Relaxed crystal structures

MoNi2Rh (Pmm2), relaxed in r2SCAN:
{"group": "Pmm2", "cell": {"a": 4.197, "b": 5.249, "c": 4.542}, "sites": [["Mo", "1a", 0, 0, 0], ["Mo", "1d", 0.5, 0.5, 0.3117], ["Ni", "1b", 0, 0.5, 0.9973], ["Ni", "1c", 0.5, 0, 0.3227], ["Ni", "2g", 0, 0.2472, 0.4806], ["Rh", "2h", 0.5, 0.2511, 0.8162]]}
